Crystal record: CdAl4Sb3AsSe (Pm)

This crystal was derived from CdAl4As4Se (R3m; itself a constructed crystal) by replacing 75% of the As by Sb in an ordered pattern.

Method
VASP relaxed the cell in PBEsol, with PBE PAW potentials (Al, As, Se, Cd, Sb), a 450 eV cutoff, Gaussian smearing of 0.02 eV. That geometry also served for the hybrid HSE06 (VASP). A copy was also relaxed with the machine-learned potential MACE-MPA-0.

Computing times, on virtual CPUs of a shared Intel Xeon server
Method | k-points | One run
PBEsol (VASP) | 5×3×1 | 3.3 min on 1 CPU
r2SCAN (VASP) | 5×3×1 | 3.2 min on 2 CPUs
B1WC (VASP) | 3×2×1 | 3 min on 6 CPUs
HSE06 (VASP) | 4×2×1 | 3.4 min on 12 CPUs
MACE-MPA-0 | n/a | under 1 s on 1 CPU
One run is the wall time to compute the 20-atom cell from scratch, at fixed geometry with those k-points, plus any analysis of its bands, orbitals and charges, which differs between methods. Semilocal runs correct the energies, forces and stresses of HSE06 (VASP) for a coarse k-mesh, and a single run's time leaves them out.

Spin-orbit coupling is left out of the properties listed below, though the crystal holds Sb. Optical values are for the mean permittivity over polarisations, from direct transitions, broadened by 0.1 eV or more, and lack excitons, local fields and phonons. They have a k-mesh of their own (8×4×2), which can leave them a few per cent off. For HSE06 they come from the transitions of PBEsol, all moved by the difference between the direct gaps, which can jump by a few tenths of an eV where that gap changes its k-point or its bands. The onset of absorption is not the band gap. In tests on known crystals, it was typically 23% too low in PBEsol and 8% too low in r2SCAN, but 9% too high with the hybrid HSE06. The HSE06 k-mesh is coarse, which can put its gap about 0.05 eV off.

Structure
The crystal is monoclinic (Pm). Its primitive cell in fractional coordinates:
a, b, c = 4.29, 7.401, 17.612 Å; α, β, γ = 97.96°, 90°, 90°
Al 0 0.179 0.586
Al 0.5 0.7094 0.5887
Al 0.5 0.8965 0.1971
Al 0 0.4058 0.2045
Al 0.5 0.0999 0.7945
Al 0 0.5968 0.7918
Al 0 0.7864 0.3995
Al 0.5 0.3109 0.3886
Sb 0 0.0539 0.1491
Sb 0.5 0.5457 0.1474
Sb 0 0.2442 0.7398
Sb 0.5 0.7503 0.7414
Sb 0.5 0.9476 0.3492
Sb 0.5 0.3494 0.5405
As 0 0.4528 0.3474
As 0 0.8419 0.5427
Se 0.5 0.1433 0.9322
Se 0 0.6435 0.9306
Cd 0 0.9976 0.9918
Cd 0.5 0.4962 0.9902

Properties
Method | Band gap (eV) | Formation energy (eV/atom) | Volume per atom (Å³) | Onset of strong absorption (10 per μm), in eV
PBEsol | 0.49 | −0.256 | 27.69 | 2.11
HSE06 | 1.22 | n/a | n/a | 2.74
MACE-MPA-0 | n/a | −0.311 | 28.36 | n/a

In PBEsol the gap is direct in this ordered cell; the valence edge is mainly Sb p.

Stability
Its PBEsol energy of mixing from CdAl4As4Se and CdAl4Sb4Se in the R3m structure is +13 meV/atom.